Cubic Pt6SnSb from first principles

Pt6SnSb was derived from Rh6SnSb (Fm-3m; itself a constructed crystal) by replacing Rh by Pt.

Method
We optimised the atoms and lattice with plane-wave r2SCAN in our DFT code, keeping the symmetry. We then ran the hybrid HSE06 (our DFT code) on the result. For comparison we relaxed it with PBEsol (our DFT code).

Computing times, on virtual CPUs of a shared AMD EPYC server
Method | k-points | One run
r2SCAN (our DFT code) | 8×8×8 | 33 s on 1 CPU
PBEsol (our DFT code) | 8×8×8 | 20 s on 1 CPU
TPSS (VASP) | 8×8×8 | not given
mBEEF (VASP) | 8×8×8 | not given
HSE06 (our DFT code) | 7×7×7 | 35 s on 8 CPUs
RPA@r2SCAN (VASP) | n/a | not given
One run is the wall time to compute the 8-atom cell from scratch, at fixed geometry with those k-points, plus any analysis of its bands, orbitals and charges, which differs between methods. The RPA's time for a cell covers about twenty starts of its program, on the primitive cell and several k-meshes, which count as one run.

A machine-learned potential finds that this structure, once disturbed, distorts and gains at least 7 meV per atom. HSE06 tends to make a metal's bands too wide and its moments too large, so a GGA is often nearer to measurement. The density of states is a broadened average over interpolated bands, and can be 20% or more from the value at the Fermi level itself.

Properties
Property | Method and value
Formation energy (eV/atom) | r2SCAN gives −0.246, PBEsol gives −0.257
Volume per atom (Å³) | r2SCAN gives 16.47, PBEsol gives 16.23
Bulk modulus (GPa) | PBEsol gives 223
Density of states at E_F (states/eV per atom) | r2SCAN gives 0.41, HSE06 gives 0.30, PBEsol gives 0.47
Shear modulus (GPa) | PBEsol gives 51
Debye temperature from elasticity (K) | PBEsol gives 223

It has no band gap in r2SCAN, and the states at the Fermi level are mainly Pt d. It has none in HSE06 either. The machine-learned potential PET-OMat-S disagrees on the shear modulus, giving 35 GPa.

Stability
At 0 K, PBEsol finds it unstable, with imaginary vibration at the zone centre (down to 50i cm⁻¹). The RPA's numerical error is about 5 meV per atom in a crystal with a clear gap and 15 in one without, or at times three times that, so it doesn't resolve smaller differences. In RPA@r2SCAN (VASP), at the r2SCAN geometry, this crystal's formation energy from the elements is −0.292 eV/atom.

Structure
The crystal is cubic (Fm-3m). Its primitive cell in JSON:
{"lattice_angstrom": [[0.0, 4.039, 4.039], [4.039, 0.0, 4.039], [4.039, 4.039, 0.0]], "species": ["Pt", "Pt", "Pt", "Pt", "Pt", "Pt", "Sn", "Sb"], "fractional": [[0.5, 0.0, 0.0], [0.5, 0.0, 0.5], [0.0, 0.5, 0.5], [0.0, 0.5, 0.0], [0.5, 0.5, 0.0], [0.0, 0.0, 0.5], [0.0, 0.0, 0.0], [0.5, 0.5, 0.5]]}